Relaxed crystal structures

ThCoAsH2 (P63/mmc), relaxed in r2SCAN:
{"group": "P6_3/mmc", "cell": {"a": 4.138, "c": 8.309}, "sites": [["Th", "2a", 0, 0, 0], ["Co", "2c", "1/3", "2/3", 0.25], ["As", "2d", "1/3", "2/3", 0.75], ["H", "4f", "1/3", "2/3", 0.0616]]}

ThCoH4 (P21/m), relaxed in r2SCAN:
{"group": "P2_1/m", "cell": {"a": 4.221, "b": 4.472, "c": 6.111, "beta": 103.85}, "sites": [["Th", "2e", 0.3225, 0.25, 0.729], ["Co", "2e", 0.1679, 0.25, 0.1947], ["H", "2a", 0, 0, 0], ["H", "2e", 0.5163, 0.25, 0.1375], ["H", "4f", 0.2098, 0.5105, 0.3818]]}

ThCoH4 (P21/m), no spin, relaxed in r2SCAN:
{"group": "P2_1/m", "cell": {"a": 4.161, "b": 4.535, "c": 6.085, "beta": 105.44}, "sites": [["Th", "2e", 0.3464, 0.25, 0.7321], ["Co", "2e", 0.1702, 0.25, 0.1888], ["H", "2a", 0, 0, 0], ["H", "2e", 0.5337, 0.25, 0.1531], ["H", "4f", 0.1934, 0.504, 0.3757]]}

ThCoH6 (R-3m), relaxed in r2SCAN:
{"group": "R-3m", "cell": {"a": 6.218, "c": 6.011}, "sites": [["Co", "3a", 0, 0, 0], ["Th", "3b", 0, 0, 0.5], ["H", "18h", 0.1157, -0.1157, 0.1657]]}

ThCoH6 (R-3m), relaxed in r2SCAN:
{"group": "R-3m", "cell": {"a": 4.406, "c": 11.158}, "sites": [["Co", "3a", 0, 0, 0], ["Th", "3b", 0, 0, 0.5], ["H", "18h", -0.1714, 0.1714, 0.0753]]}

ThCo2H6 (P6/mmm), relaxed in PBEsol:
{"group": "P6/mmm", "cell": {"a": 4.372, "c": 4.155}, "sites": [["Th", "1a", 0, 0, 0], ["Co", "2d", "1/3", "2/3", 0.5], ["H", "6i", 0.5, 0, 0.2491]]}

AsH3 (R3m), relaxed in r2SCAN:
{"group": "R3m", "cell": {"a": 4.927, "c": 10.892}, "sites": [["As", "3a", 0, 0, 0], ["H", "9b", 0.147, -0.147, 0.0783]]}

Co2H (Pn-3m), relaxed in r2SCAN:
{"group": "Pn-3m", "origin": 2, "cell": {"a": 3.665}, "sites": [["Co", "4b", 0, 0, 0], ["H", "2a", 0.25, 0.25, 0.25]]}

ThCoH8 (Fm-3m), relaxed in r2SCAN:
{"group": "Fm-3m", "cell": {"a": 6.346}, "sites": [["Co", "4a", 0, 0, 0], ["Th", "4b", 0.5, 0.5, 0.5], ["H", "32f", 0.1441, 0.1441, 0.1441]]}

ThCoH5 (R32), relaxed in r2SCAN:
{"group": "R32", "cell": {"a": 4.411, "c": 10.915}, "sites": [["Co", "3a", 0, 0, 0], ["Th", "3b", 0, 0, 0.5], ["H", "6c", 0, 0, 0.1415], ["H", "9d", 0.3489, 0, 0]]}
